Relaxed point defects in Ga4Sb3As (I-42m)

Each is one defect in a periodic cell, named by the atoms that it adds and removes. Nearby atoms may have rearranged, and its site needn't be the most stable one. Unless it was free, the lattice is the bulk crystal's, which may come from another functional.

One Ga vacancy (As8Ga31Sb24), relaxed in r2SCAN+rVV10:
63
Lattice="-11.9814 0 0 0 -11.9814 0 17.9721 17.9721 11.9701" pbc="T T T"
As -8.986 -8.986 0.012
As -2.966 -8.992 0.015
Sb -0.001 -6.006 0.022
As -8.992 -2.966 0.015
As -3 -3 0.003
Sb -6.006 -0.001 0.022
Sb -0.003 -0.003 0.008
Ga -4.412 -7.568 1.435
Ga -7.568 -4.412 1.435
Ga 1.531 -7.624 1.495
Ga -1.563 -4.409 1.455
Ga -4.409 -1.563 1.455
Ga 1.622 -1.491 1.505
Ga -7.624 1.531 1.495
Ga -1.491 1.622 1.505
Sb -2.962 -6.023 2.999
Sb 3.003 -6.003 2.984
Sb -6.023 -2.962 2.999
Sb 0.003 -2.962 3.003
Sb -2.962 0.003 3.003
Sb -6.003 3.003 2.984
Sb 2.767 0.25 3.158
Sb 0.25 2.767 3.158
Ga -4.565 -4.565 4.541
Ga 1.424 -4.57 4.527
Ga 4.464 -1.332 4.503
Ga -4.57 1.424 4.527
Ga -1.332 4.464 4.503
Ga -1.366 -1.366 4.609
Ga 4.539 4.539 4.583
Sb 2.861 2.861 5.759
As 0.128 0.128 5.862
Sb -2.987 -2.987 5.984
Sb 2.97 -2.971 5.986
As 5.965 0.009 5.967
Sb -2.971 2.97 5.986
As 0.009 5.965 5.967
As 5.991 5.991 5.988
Ga 4.496 1.471 7.34
Ga 1.471 4.496 7.34
Ga 10.609 1.336 7.379
Ga 7.421 4.556 7.414
Ga 4.556 7.421 7.414
Ga 10.569 7.398 7.416
Ga 1.336 10.609 7.379
Ga 7.398 10.569 7.416
Sb 11.978 2.987 8.942
Sb 2.987 11.978 8.942
Sb 5.966 2.983 8.955
Sb 2.983 5.966 8.955
Sb 8.987 5.986 8.977
Sb 5.986 8.987 8.977
Sb 11.988 8.981 8.981
Sb 8.981 11.988 8.981
Ga 4.415 4.415 10.52
Ga 10.422 4.408 10.521
Ga 7.565 7.565 10.535
Ga 13.561 7.552 10.54
Ga 4.408 10.422 10.521
Ga 10.396 10.396 10.524
Ga 7.552 13.561 10.54
Ga 13.558 13.558 10.502
Sb 11.985 11.985 11.959

Zn in place of one Ga atom (As16Ga63Sb48Zn, charge -1), relaxed in r2SCAN+rVV10:
128
Lattice="0 -11.9814 -11.9701 -11.9814 0 -11.9701 11.9814 0 -11.9701" pbc="T T T"
Sb -2.984 -11.979 -32.918
Sb 2.957 -11.947 -32.896
Sb 0.034 -9.023 -32.896
Zn 1.404 -10.576 -31.34
As 5.976 -11.978 -29.931
Sb -2.974 -8.987 -29.927
Ga -1.411 -10.596 -28.489
Ga 4.556 -10.533 -28.498
Ga 1.449 -7.424 -28.499
Sb 2.991 -11.98 -26.952
Sb 0.002 -8.99 -26.954
Sb -3.003 -11.979 -26.927
Sb 5.992 -8.991 -26.931
Sb 2.99 -5.989 -26.932
Ga -4.422 -10.414 -25.375
Ga 1.572 -10.409 -25.396
Ga 7.564 -10.405 -25.381
Ga -1.565 -7.57 -25.393
Ga 4.419 -7.561 -25.384
Ga 1.577 -4.417 -25.38
Sb -5.995 -11.975 -23.932
Sb 0.002 -11.98 -23.943
As -8.986 -8.984 -23.934
As -2.995 -8.983 -23.948
As 2.993 -8.987 -23.949
Sb -0.003 -5.989 -23.943
Sb 5.989 -5.991 -23.934
Sb -0.001 0 -23.916
Ga -7.586 -10.427 -22.478
Ga -1.579 -10.406 -22.502
Ga 4.415 -10.405 -22.502
Ga 10.415 -10.371 -22.478
Ga -4.417 -7.573 -22.494
Ga 1.577 -7.564 -22.502
Ga 7.571 -7.566 -22.497
Ga -1.573 -4.409 -22.493
Ga 4.414 -4.409 -22.497
Ga 1.609 -1.566 -22.477
Sb -0.002 -8.985 -20.951
Sb -2.997 -5.989 -20.951
Sb -2.999 -11.979 -20.949
Sb -6.001 -8.984 -20.949
Sb 5.992 -8.989 -20.949
Sb -8.983 -6 -20.95
Sb 2.993 -5.988 -20.948
Sb 0.001 -2.986 -20.949
Sb 5.989 -2.994 -20.944
Ga -4.579 -10.558 -19.396
Ga 1.422 -10.558 -19.395
Ga 7.425 -10.556 -19.393
Ga -7.42 -7.42 -19.373
Ga -1.425 -7.412 -19.395
Ga 4.571 -7.41 -19.398
Ga 10.584 -7.427 -19.432
Ga -4.568 -4.566 -19.392
Ga 1.423 -4.557 -19.393
Ga 7.412 -4.568 -19.403
Ga -1.418 -1.419 -19.374
Ga 4.551 -1.4 -19.431
As 5.994 -11.978 -17.958
Sb -9.001 -9.001 -17.99
Sb -2.999 -8.986 -17.954
Sb 2.998 -8.984 -17.952
As -11.977 -6.003 -17.962
As -5.988 -5.986 -17.96
As 0 -5.989 -17.959
As 5.993 -5.988 -17.957
Sb -8.985 -2.998 -17.955
Sb -2.999 -2.999 -17.954
Sb 2.992 -2.976 -17.955
Sb 8.985 -2.997 -17.954
As -0.001 -0.001 -17.967
Ga -1.422 -10.561 -16.51
Ga 4.575 -10.563 -16.508
Ga -4.578 -7.409 -16.509
Ga 1.417 -7.407 -16.509
Ga 7.417 -7.418 -16.522
Ga -7.408 -4.576 -16.508
Ga -1.422 -4.571 -16.51
Ga 4.565 -4.563 -16.522
Ga 10.569 -4.578 -16.52
Ga -4.572 -1.421 -16.51
Ga 1.383 -1.41 -16.517
Ga 7.402 -1.413 -16.521
Sb 2.991 -11.979 -14.963
Sb 0.002 -8.988 -14.962
Sb 5.994 -8.983 -14.962
Sb -2.996 -5.994 -14.962
Sb 2.997 -5.987 -14.964
Sb 8.987 -5.992 -14.968
Sb -5.993 -2.994 -14.961
Sb -0.001 -3.002 -14.957
Sb 5.99 -2.994 -14.966
Sb 11.978 -2.997 -14.962
Sb 8.983 -0.004 -14.964
Ga 1.571 -10.411 -13.396
Ga -1.572 -7.563 -13.406
Ga 4.412 -7.567 -13.407
Ga -4.419 -4.419 -13.409
Ga 1.567 -4.422 -13.407
Ga 7.565 -4.418 -13.412
Ga -7.564 -1.569 -13.407
Ga -1.577 -1.574 -13.412
Ga 4.411 -1.564 -13.422
Ga 10.415 -1.564 -13.403
As -2.996 -8.988 -11.974
Sb 0.005 -5.994 -11.963
Sb 5.991 -5.991 -11.969
As -8.989 -2.994 -11.974
As -2.997 -2.995 -11.972
As 2.997 -2.995 -11.979
As 8.986 -2.994 -11.974
Sb 5.993 -0.003 -11.973
Ga 1.554 -7.583 -10.509
Ga -1.579 -4.418 -10.528
Ga 4.408 -4.417 -10.524
Ga -4.42 -1.577 -10.527
Ga 1.577 -1.577 -10.531
Ga 7.573 -1.57 -10.522
Sb -2.995 -5.991 -8.976
Sb 0.002 -2.996 -8.98
Sb 5.992 -2.997 -8.982
Sb 2.997 0 -8.979
Ga 1.424 -4.576 -7.427
Ga -1.425 -1.424 -7.428
Ga 4.572 -1.424 -7.424
As -0.002 -0.001 -5.987
Ga 1.419 -1.423 -4.54

One interstitial H atom (As6Ga24HSb18, charge +1), loosely relaxed in r2SCAN+rVV10:
49
Lattice="2.9953 -8.986 -5.9851 2.9953 8.986 -5.9851 8.986 -2.9953 5.9851" pbc="T T T"
Sb 5.997 -2.962 -8.993
Ga 4.497 -1.414 -7.526
Ga 7.45 1.537 -7.503
Ga 7.377 -4.559 -7.441
Ga 10.579 -1.355 -7.441
Ga 4.575 4.626 -7.44
As 5.781 0.244 -6.193
As 5.992 -5.977 -5.983
Sb 9.038 -3.025 -6.043
Sb 2.996 3.072 -5.972
Sb 8.984 3.017 -5.947
H 6.666 -0.636 -5.32
Ga 10.568 -4.579 -4.557
Ga 4.575 -4.53 -4.595
Ga 13.41 -1.382 -4.561
Ga 10.595 1.454 -4.551
Ga 4.568 7.451 -4.559
Ga 7.414 -7.38 -4.534
Ga 4.509 1.523 -4.494
Ga 7.414 4.626 -4.547
Ga 7.767 -1.738 -4.186
Sb 5.984 -8.956 -2.997
Sb 8.991 -5.968 -2.986
Sb 2.985 -5.912 -3.029
Sb 11.941 -2.938 -3.039
Sb 2.993 0.023 -2.985
Sb 6.004 3.049 -2.989
Sb 5.946 -3.035 -2.915
Sb 9.058 0.086 -2.916
Ga 10.423 -7.539 -1.454
Ga 7.592 -4.427 -1.397
Ga 10.446 -1.55 -1.391
Ga 4.421 -1.512 -1.416
Ga 1.573 1.591 -1.438
Ga 7.537 1.617 -1.418
Ga 10.393 4.446 -1.446
Sb 11.969 -11.957 -0.003
As 9 -8.944 -0.003
Sb 11.978 -5.944 -0.011
As 2.998 -2.952 0
As 8.993 -2.962 0.019
Sb 5.999 0.031 0.03
As 8.993 3.016 0.003
Ga 10.41 -4.386 1.443
Ga 10.396 1.611 1.446
Ga 7.58 -1.545 1.457
Sb 8.982 -5.944 2.999
Sb 5.989 -2.953 2.997
Sb 9.002 0.027 3.003

One interstitial H atom (As6Ga24HSb18, charge -1), loosely relaxed in r2SCAN+rVV10:
49
Lattice="2.9953 -8.986 -5.9851 2.9953 8.986 -5.9851 8.986 -2.9953 5.9851" pbc="T T T"
Sb 6.022 -2.965 -8.947
Ga 7.46 -4.536 -7.401
Ga 4.594 -1.383 -7.404
Ga 10.636 -1.388 -7.428
Ga 7.442 1.472 -7.425
Ga 4.586 4.584 -7.41
Sb 3.025 -8.952 -5.976
Sb 9.124 -3.026 -6.01
As 5.971 0.095 -6.007
Sb 2.996 3.005 -5.982
As 6.024 -5.946 -5.939
Sb 3.007 -2.94 -5.938
H 6.102 -2.823 -5.919
Sb 9.028 2.997 -5.939
As 6 6.006 -5.947
Ga 7.004 -1.87 -4.963
Ga 7.437 -7.372 -4.5
Ga 10.629 -4.584 -4.535
Ga 4.586 -4.524 -4.502
Ga 13.408 -1.415 -4.531
Ga 10.51 1.35 -4.451
Ga 4.578 1.46 -4.529
Ga 7.434 4.575 -4.522
Ga 4.583 7.435 -4.525
Sb 8.829 -0.167 -3.124
Sb 6.018 -8.969 -2.962
Sb 2.995 -5.975 -2.987
Sb 9.016 -5.943 -2.957
Sb 11.99 -2.98 -2.982
Sb 3.021 0.018 -2.961
Sb 6.014 3 -2.969
Sb 11.971 2.983 -2.968
Sb 5.963 -3.014 -2.854
Ga 10.386 -1.509 -1.502
Ga 7.657 1.533 -1.513
Ga 10.435 -7.516 -1.402
Ga 7.608 -4.395 -1.367
Ga 4.425 -1.532 -1.368
Ga 1.623 1.619 -1.422
Ga 10.433 4.43 -1.421
As 9.013 -8.944 0.035
As 9.037 -2.947 0.031
Sb 6.02 0.061 0.031
As 9.019 2.981 0.002
Ga 10.402 -4.396 1.484
Ga 7.602 -1.531 1.453
Ga 10.457 1.602 1.454
Sb 6.037 -2.973 2.992
Sb 9.016 0.045 3.028

One interstitial H atom (As6Ga24HSb18, atomic moments summing to 0.5 μB), loosely relaxed in r2SCAN+rVV10:
49
Lattice="2.9953 -8.986 -5.9851 2.9953 8.986 -5.9851 8.986 -2.9953 5.9851" pbc="T T T"
Sb 5.993 -2.957 -8.972
Ga 4.481 -1.364 -7.544
Ga 7.41 1.554 -7.515
Ga 7.405 -4.546 -7.425
Ga 10.558 -1.38 -7.412
Ga 4.579 4.615 -7.431
As 5.684 0.343 -6.27
As 5.999 -5.969 -5.976
Sb 9.037 -3.035 -5.993
Sb 8.983 2.986 -5.937
Sb 3.009 3.066 -5.947
H 6.7 -0.68 -5.366
Ga 10.567 -4.59 -4.579
Ga 4.59 -4.499 -4.591
Ga 13.405 -1.381 -4.559
Ga 7.415 -7.385 -4.524
Ga 10.569 1.415 -4.516
Ga 4.527 1.526 -4.49
Ga 7.421 4.613 -4.544
Ga 4.57 7.444 -4.547
Ga 7.648 -1.628 -4.318
Sb 2.989 -5.886 -3.061
Sb 11.914 -2.941 -3.065
Sb 5.978 -8.957 -2.976
Sb 8.996 -5.963 -2.983
Sb 3.008 0.02 -2.975
Sb 6.017 3.041 -2.971
Sb 5.999 -3.043 -2.91
Sb 9.059 0.012 -2.901
Ga 10.424 -7.532 -1.446
Ga 7.582 -4.442 -1.379
Ga 10.464 -1.553 -1.374
Ga 4.445 -1.541 -1.43
Ga 1.582 1.592 -1.432
Ga 7.582 1.596 -1.433
Ga 10.401 4.443 -1.445
Sb 11.973 -11.956 0.002
As 8.994 -8.944 -0.001
Sb 11.989 -5.922 -0.02
As 3.004 -2.954 0.006
As 8.998 -2.968 0.028
Sb 6.002 0.036 0.023
As 9.009 3.005 0.008
Ga 10.406 1.611 1.445
Ga 10.415 -4.387 1.454
Ga 7.578 -1.544 1.459
Sb 8.984 -5.958 3
Sb 5.986 -2.951 3.006
Sb 9.005 0.029 3.008

One interstitial Al atom (AlAs6Ga24Sb18, charge +3), relaxed in r2SCAN+rVV10:
49
Lattice="2.9953 -8.986 -5.9851 2.9953 8.986 -5.9851 8.986 -2.9953 5.9851" pbc="T T T"
Sb 6.009 0.011 -11.935
Sb 5.954 -2.975 -8.959
Sb 5.936 3.039 -8.955
Sb 8.901 0.016 -8.948
Ga 7.386 -4.565 -7.462
Ga 4.562 -1.374 -7.438
Ga 7.346 1.5 -7.385
Ga 4.497 4.588 -7.401
Ga 10.441 -1.409 -7.304
As 5.955 -5.971 -6.027
As 5.974 0.019 -5.98
As 5.967 5.983 -5.993
Sb 3.068 -2.99 -5.948
Sb 8.917 -3.048 -5.926
As 11.948 0.005 -5.916
Sb 8.966 3.01 -5.949
Ga 7.321 -7.372 -4.559
Ga 7.383 4.599 -4.556
Ga 4.559 7.363 -4.556
Ga 4.584 -4.606 -4.496
Ga 10.598 -4.552 -4.541
Ga 7.386 -1.372 -4.536
Ga 13.432 -1.431 -4.526
Ga 4.581 1.445 -4.538
Ga 10.509 1.448 -4.487
Al 9.029 -9.055 -3.143
Sb 8.953 -5.959 -3.005
Sb 5.973 -2.958 -3.002
Sb 11.976 -2.96 -2.992
Sb 2.988 0.04 -3
Sb 8.939 0.009 -2.956
Sb 5.985 3.029 -2.988
Sb 11.941 3.029 -2.97
Ga 10.422 -1.54 -1.464
Ga 7.485 -4.419 -1.438
Ga 4.348 -1.57 -1.437
Ga 1.534 1.556 -1.444
Ga 7.572 1.652 -1.439
Ga 10.424 4.477 -1.404
Ga 10.369 -7.472 -1.319
As 9.106 -3.121 -0.104
Sb 6.049 -0.053 -0.016
Sb 11.95 -0.003 0.035
As 8.99 3.041 -0.008
Ga 7.739 -1.725 1.299
Ga 10.399 1.629 1.415
Ga 10.438 -4.462 1.478
Sb 6.007 -2.946 2.961
Sb 8.943 0.013 2.959

One interstitial Al atom (AlAs6Ga24Sb18, charge +2, atomic moments summing to 0.5 μB), relaxed in r2SCAN+rVV10:
49
Lattice="2.9953 -8.986 -5.9851 2.9953 8.986 -5.9851 8.986 -2.9953 5.9851" pbc="T T T"
Sb 5.971 -2.971 -8.976
Sb 8.947 0.025 -8.964
Sb 5.958 3.018 -8.959
Ga 7.379 -4.558 -7.461
Ga 4.577 -1.384 -7.441
Ga 7.381 1.474 -7.391
Ga 4.531 4.579 -7.414
Ga 10.444 -1.475 -7.311
Sb 2.994 -8.966 -5.966
As 5.904 -5.929 -6.04
As 5.977 0.018 -5.977
As 11.948 0.006 -5.951
Sb 8.969 3.014 -5.95
As 5.958 5.989 -5.973
Sb 8.891 -3.055 -5.9
Sb 3.057 -2.943 -5.928
Ga 7.313 -7.327 -4.623
Ga 4.556 7.406 -4.553
Ga 4.566 -4.561 -4.497
Ga 10.584 -4.574 -4.537
Ga 7.37 -1.385 -4.518
Ga 13.407 -1.418 -4.534
Ga 4.569 1.44 -4.542
Ga 10.529 1.445 -4.51
Ga 7.373 4.582 -4.548
Al 8.995 -9.025 -3.117
Sb 8.97 -5.989 -2.997
Sb 5.981 -2.974 -2.961
Sb 11.976 -2.978 -2.993
Sb 2.999 0.034 -2.977
Sb 8.964 0.003 -2.976
Sb 5.977 3.011 -2.976
Sb 11.969 3.013 -2.981
Sb 8.972 6.005 -2.991
Ga 10.421 -1.554 -1.464
Ga 1.531 1.566 -1.454
Ga 7.584 1.619 -1.455
Ga 7.524 -4.429 -1.433
Ga 4.36 -1.592 -1.431
Ga 10.43 4.444 -1.425
Ga 10.436 -7.488 -1.322
As 9.075 -3.08 -0.067
Sb 5.996 -0.009 -0.021
Sb 11.96 0 0.016
As 8.983 3.029 -0.011
Ga 7.678 -1.686 1.339
Ga 10.407 1.62 1.407
Ga 10.436 -4.423 1.48
Sb 8.966 0.026 2.971

One interstitial Al atom (AlAs16Ga64Sb48, charge +1), relaxed in r2SCAN+rVV10:
129
Lattice="0 -11.9814 -11.9701 -11.9814 0 -11.9701 11.9814 0 -11.9701" pbc="T T T"
Ga 1.396 -10.588 -31.372
Sb 2.903 -9.084 -29.829
Ga -1.421 -10.564 -28.491
Ga 4.582 -10.596 -28.451
Ga 1.389 -7.399 -28.452
Sb -5.983 -8.995 -26.935
Sb -0.001 -8.999 -26.933
Sb 5.987 -8.987 -26.934
Sb -2.993 -5.998 -26.933
Ga -4.416 -10.436 -25.4
Ga 1.579 -10.407 -25.373
Ga 7.566 -10.41 -25.381
Ga -1.548 -7.564 -25.399
Ga 4.417 -7.566 -25.379
Ga 1.578 -4.413 -25.38
As -2.93 -9.054 -24.004
As 3 -8.987 -23.939
As 8.981 -8.991 -23.939
Sb 0.008 -5.999 -23.941
Sb 5.991 -5.995 -23.941
Sb -0.001 -0.003 -23.939
Ga -4.324 -7.663 -22.572
Ga -7.587 -10.426 -22.52
Ga -1.554 -10.43 -22.485
Ga 4.416 -10.407 -22.495
Ga 10.404 -10.41 -22.501
Ga 1.584 -7.569 -22.494
Ga 7.566 -7.568 -22.495
Ga -1.561 -4.405 -22.515
Ga 4.417 -4.419 -22.497
Ga 1.576 -1.579 -22.503
Sb 0.006 -8.993 -20.953
Al -5.994 -6.003 -20.997
Sb -6.006 -9.01 -20.945
Sb 5.991 -8.991 -20.949
Sb 11.974 -8.992 -20.946
Sb -2.978 -5.987 -20.943
Sb 2.998 -5.993 -20.947
Sb 8.985 -5.992 -20.947
Sb -5.98 -2.986 -20.943
Sb 0.004 -2.999 -20.95
Sb 2.993 -0.006 -20.949
Ga -4.554 -10.572 -19.377
Ga 1.424 -10.562 -19.385
Ga 7.413 -10.562 -19.397
Ga -1.413 -7.44 -19.38
Ga 4.571 -7.417 -19.395
Ga 10.556 -7.416 -19.396
Ga 1.423 -4.573 -19.397
Ga 7.412 -4.569 -19.394
Ga -1.402 -1.409 -19.404
Ga 4.567 -1.426 -19.397
Ga -7.537 -7.539 -19.298
Ga -4.458 -4.466 -19.295
Sb 3 -8.99 -17.951
Sb 8.982 -8.987 -17.955
As -5.997 -5.999 -17.991
As 0.004 -5.996 -17.959
As 5.991 -5.993 -17.958
As 11.974 -5.995 -17.954
Sb 2.999 -3.003 -17.957
As -5.986 -0.003 -17.957
As -0.002 -0.008 -17.957
As 5.987 -0.008 -17.955
Sb -2.996 -8.993 -17.942
Sb -8.99 -2.995 -17.942
Sb 8.986 -2.999 -17.949
Sb -2.908 -2.918 -17.864
Ga -1.417 -10.57 -16.506
Ga 4.57 -10.569 -16.509
Ga -4.575 -7.415 -16.514
Ga 1.419 -7.42 -16.51
Ga 7.408 -7.411 -16.512
Ga -7.411 -4.575 -16.515
Ga -1.392 -4.594 -16.484
Ga 4.575 -4.576 -16.511
Ga 10.564 -4.567 -16.505
Ga -4.582 -1.4 -16.485
Ga 1.422 -1.427 -16.52
Ga 7.414 -1.421 -16.508
Sb -0.004 -8.99 -14.964
Sb -8.984 -5.995 -14.964
Sb -3.001 -5.997 -14.964
Sb 2.993 -5.992 -14.964
Sb -11.978 -2.995 -14.961
Sb -5.99 -3.002 -14.965
Sb 0 -2.993 -14.964
Sb 5.987 -2.995 -14.963
Sb -2.987 -0.004 -14.965
Sb 2.986 -0.008 -14.96
Sb 8.986 -0.002 -14.961
Ga 1.563 -10.418 -13.418
Ga -1.58 -7.576 -13.41
Ga 4.397 -7.591 -13.427
Ga -4.418 -4.422 -13.41
Ga 1.549 -4.425 -13.43
Ga 7.586 -4.399 -13.425
Ga -7.57 -1.578 -13.413
Ga -1.58 -1.582 -13.405
Ga 4.418 -1.557 -13.427
Ga 10.414 -1.569 -13.416
As 2.984 -8.998 -11.981
Sb -0.007 -5.993 -11.972
Sb 5.991 -5.995 -11.987
As -8.983 -2.999 -11.97
As -3 -3.002 -11.97
As 8.996 -2.99 -11.977
As 2.931 -2.939 -12.033
Sb -5.987 -0.009 -11.974
Sb 0 -0.005 -11.972
Sb 5.987 -0.001 -11.971
Ga 4.322 -4.332 -10.599
Ga 1.557 -7.589 -10.544
Ga -1.581 -4.419 -10.526
Ga -4.415 -1.582 -10.525
Ga 1.557 -1.56 -10.515
Ga 7.582 -1.566 -10.543
Sb 2.976 -6.007 -8.974
Sb -5.991 -2.997 -8.978
Sb -0.002 -2.999 -8.982
Sb -2.993 -0.006 -8.98
Sb 2.995 -0.002 -8.981
Sb 8.986 -0.002 -8.978
Ga 1.413 -4.555 -7.405
Ga -1.422 -1.427 -7.416
Ga 4.551 -1.42 -7.409
As -0.001 -0.002 -5.985
Ga 1.413 -1.416 -4.534
Sb 2.993 -0.002 -2.993

One interstitial S atom (As6Ga24SSb18, charge -2), relaxed in r2SCAN+rVV10:
49
Lattice="2.9953 -8.986 -5.9851 2.9953 8.986 -5.9851 8.986 -2.9953 5.9851" pbc="T T T"
Sb 6.015 -0.014 -11.921
Sb 5.96 -3.033 -8.993
Sb 8.976 -0.003 -8.942
Ga 7.421 -4.602 -7.497
Ga 4.528 -1.43 -7.491
Ga 10.589 -1.448 -7.454
Ga 7.376 1.399 -7.419
Ga 4.642 4.552 -7.42
Sb 8.981 -3.034 -6.052
As 6.046 -5.963 -5.953
Sb 3.003 -2.975 -5.951
As 5.942 -0.045 -6.026
As 11.977 -0.01 -5.972
Sb 3.183 2.964 -5.966
Ga 7.396 -1.467 -4.684
Ga 4.611 -4.546 -4.559
Ga 10.578 -4.492 -4.552
Ga 10.546 1.437 -4.584
Ga 7.388 -7.42 -4.522
Ga 13.397 -1.436 -4.523
Ga 4.655 1.383 -4.52
Ga 7.41 4.568 -4.527
Ga 4.575 7.379 -4.503
Sb 8.925 -0.022 -3.188
Sb 3.032 -5.981 -3.029
Sb 9.027 -6.015 -3.026
Sb 5.995 -2.957 -2.999
Sb 2.941 0.031 -3.025
Sb 6.048 2.954 -2.962
Sb 11.926 -2.937 -2.948
Sb 11.965 2.954 -2.938
Ga 7.552 -4.474 -1.502
Ga 4.321 -1.564 -1.482
Ga 10.403 4.491 -1.452
Ga 10.408 -7.545 -1.371
Ga 10.304 -1.462 -1.378
Ga 7.661 1.49 -1.371
Ga 1.614 1.571 -1.328
Sb 5.962 -5.989 -0.031
As 8.956 -3.132 -0.02
As 3.005 -2.993 0.003
Sb 5.827 -0.011 -0.027
S 9.018 0.03 -0.004
As 9.006 3.139 0.016
Ga 7.671 -1.445 1.353
Ga 10.352 1.464 1.382
Ga 10.362 -4.464 1.459
Sb 6.041 -2.946 2.924
Sb 9.016 -0.001 3.199

One interstitial S atom (As6Ga24SSb18), loosely relaxed in r2SCAN+rVV10:
49
Lattice="2.9953 -8.986 -5.9851 2.9953 8.986 -5.9851 8.986 -2.9953 5.9851" pbc="T T T"
Sb 5.936 -2.929 -8.934
Sb 8.888 0.042 -8.926
Ga 4.326 -1.28 -7.641
Ga 7.302 1.678 -7.597
Ga 7.387 -4.513 -7.403
Ga 10.492 -1.397 -7.4
Ga 4.528 4.627 -7.439
As 5.541 0.448 -6.366
S 7.064 -1.186 -6.173
As 5.99 -5.971 -5.978
Sb 9.171 -3.208 -5.956
Sb 14.939 -2.98 -5.972
As 5.956 6.011 -5.956
Sb 3.06 2.991 -5.932
Sb 8.937 2.966 -5.949
Ga 4.598 -4.432 -4.659
Ga 10.647 -4.777 -4.56
Ga 13.366 -1.374 -4.583
Ga 7.364 -7.413 -4.497
Ga 10.542 1.401 -4.541
Ga 7.407 4.6 -4.543
Ga 4.531 7.428 -4.522
Ga 4.557 1.463 -4.386
Ga 7.803 -1.797 -4.164
Sb 2.925 -5.775 -3.166
Sb 11.779 -2.898 -3.161
Sb 8.964 -5.995 -2.971
Sb 11.924 3.032 -2.998
Sb 5.956 -3.049 -2.873
Sb 2.966 -0.007 -2.938
Sb 9.045 0.041 -2.875
Sb 6.002 3.057 -2.945
Ga 10.363 4.456 -1.453
Ga 10.404 -7.541 -1.446
Ga 7.548 -4.465 -1.369
Ga 4.401 -1.552 -1.385
Ga 10.426 -1.548 -1.352
Ga 1.547 1.596 -1.414
Ga 7.531 1.586 -1.412
Sb 11.964 -5.883 -0.065
As 8.961 -8.954 -0.03
As 8.972 -2.988 0.033
Sb 5.969 0.023 0.047
As 9.078 2.905 -0.012
Ga 10.395 -4.403 1.455
Ga 7.564 -1.556 1.46
Ga 10.476 1.553 1.462
Sb 5.949 -2.937 3.003
Sb 8.991 0.022 3.002

One interstitial S atom (As6Ga24SSb18, charge -1, atomic moments summing to 0.6 μB), relaxed in r2SCAN+rVV10:
49
Lattice="2.9953 -8.986 -5.9851 2.9953 8.986 -5.9851 8.986 -2.9953 5.9851" pbc="T T T"
Sb 5.986 -3.039 -8.977
Sb 8.964 -0.012 -8.946
Ga 7.44 -4.596 -7.453
Ga 4.565 -1.455 -7.456
Ga 10.576 -1.441 -7.447
Ga 7.383 1.389 -7.411
Ga 4.65 4.552 -7.427
Sb 3.025 -8.971 -5.971
As 6.006 -5.967 -5.984
Sb 8.975 -2.993 -6.005
As 5.975 -0.049 -5.99
As 11.98 -0.016 -5.977
Sb 8.957 2.98 -5.998
As 5.994 5.99 -5.976
Sb 3.199 2.973 -5.948
Ga 4.585 -4.561 -4.563
Ga 7.387 -1.459 -4.582
Ga 10.571 1.449 -4.56
Ga 7.34 -7.425 -4.541
Ga 10.567 -4.471 -4.526
Ga 13.408 -1.435 -4.529
Ga 4.662 1.377 -4.506
Ga 7.411 4.568 -4.535
Ga 4.561 7.393 -4.529
Sb 8.994 -6.015 -3.054
Sb 8.995 -0.038 -3.086
Sb 3.031 -5.996 -3.016
Sb 5.967 -2.989 -2.979
Sb 2.952 0.007 -3.049
Sb 6.053 2.962 -2.965
Sb 11.981 -2.965 -2.94
Sb 11.98 2.965 -2.931
Ga 7.549 -4.491 -1.496
Ga 4.316 -1.571 -1.48
Ga 10.419 4.506 -1.465
Ga 10.382 -7.546 -1.426
Ga 1.61 1.575 -1.417
Ga 10.4 -1.535 -1.34
Ga 7.635 1.573 -1.331
Sb 11.974 -5.998 0.01
As 8.954 -3.134 -0.024
Sb 5.81 0.008 -0.043
S 9.017 0.062 -0.04
As 9.011 3.192 0.026
Ga 7.582 -1.502 1.306
Ga 10.389 1.536 1.347
Ga 10.362 -4.477 1.443
Sb 6.016 -2.957 2.935
Sb 8.97 -0.019 3.078

One interstitial F atom (As6FGa24Sb18, charge +1), loosely relaxed in r2SCAN+rVV10:
49
Lattice="2.9953 -8.986 -5.9851 2.9953 8.986 -5.9851 8.986 -2.9953 5.9851" pbc="T T T"
Sb 5.977 -2.956 -8.968
Sb 8.903 0.02 -8.958
Ga 4.4 -1.372 -7.593
Ga 7.363 1.62 -7.572
Ga 4.538 4.631 -7.456
Ga 7.371 -4.554 -7.418
Ga 10.518 -1.369 -7.423
As 5.633 0.358 -6.331
As 5.982 -5.992 -5.983
Sb 9.107 -3.133 -6.019
Sb 14.935 -2.982 -5.99
Sb 3.048 2.989 -5.989
Sb 8.944 2.991 -5.957
As 5.962 6.015 -5.985
F 6.95 -0.951 -5.754
Ga 10.606 -4.693 -4.568
Ga 4.58 -4.496 -4.639
Ga 13.37 -1.391 -4.582
Ga 10.555 1.425 -4.557
Ga 7.402 4.616 -4.556
Ga 4.534 7.433 -4.562
Ga 7.375 -7.408 -4.508
Ga 4.555 1.456 -4.422
Ga 7.825 -1.82 -4.178
Sb 2.931 -5.842 -3.117
Sb 11.851 -2.931 -3.098
Sb 8.965 -5.984 -2.984
Sb 2.96 -0.004 -2.966
Sb 6.004 3.058 -2.97
Sb 5.938 -3.035 -2.922
Sb 9.033 0.064 -2.913
Ga 10.4 -7.543 -1.461
Ga 10.359 4.448 -1.457
Ga 7.544 -4.447 -1.398
Ga 10.406 -1.563 -1.384
Ga 4.4 -1.537 -1.407
Ga 1.545 1.588 -1.434
Ga 7.521 1.596 -1.411
As 8.97 -8.95 -0.024
Sb 11.956 -5.926 -0.042
As 8.96 -2.986 0.018
Sb 5.968 0.02 0.037
As 9.045 2.936 -0.009
Ga 10.391 -4.401 1.435
Ga 7.556 -1.557 1.452
Ga 10.447 1.549 1.457
Sb 8.937 -5.948 2.979
Sb 5.949 -2.943 2.998
Sb 8.981 0.015 2.994
